Relaxed crystal structures

BeTe (P63/mmc), relaxed in HSE06+D3:
{"group": "P6_3/mmc", "cell": {"a": 3.755, "c": 5.888}, "sites": [["Be", "2a", 0, 0, 0], ["Te", "2c", "1/3", "2/3", 0.25]]}
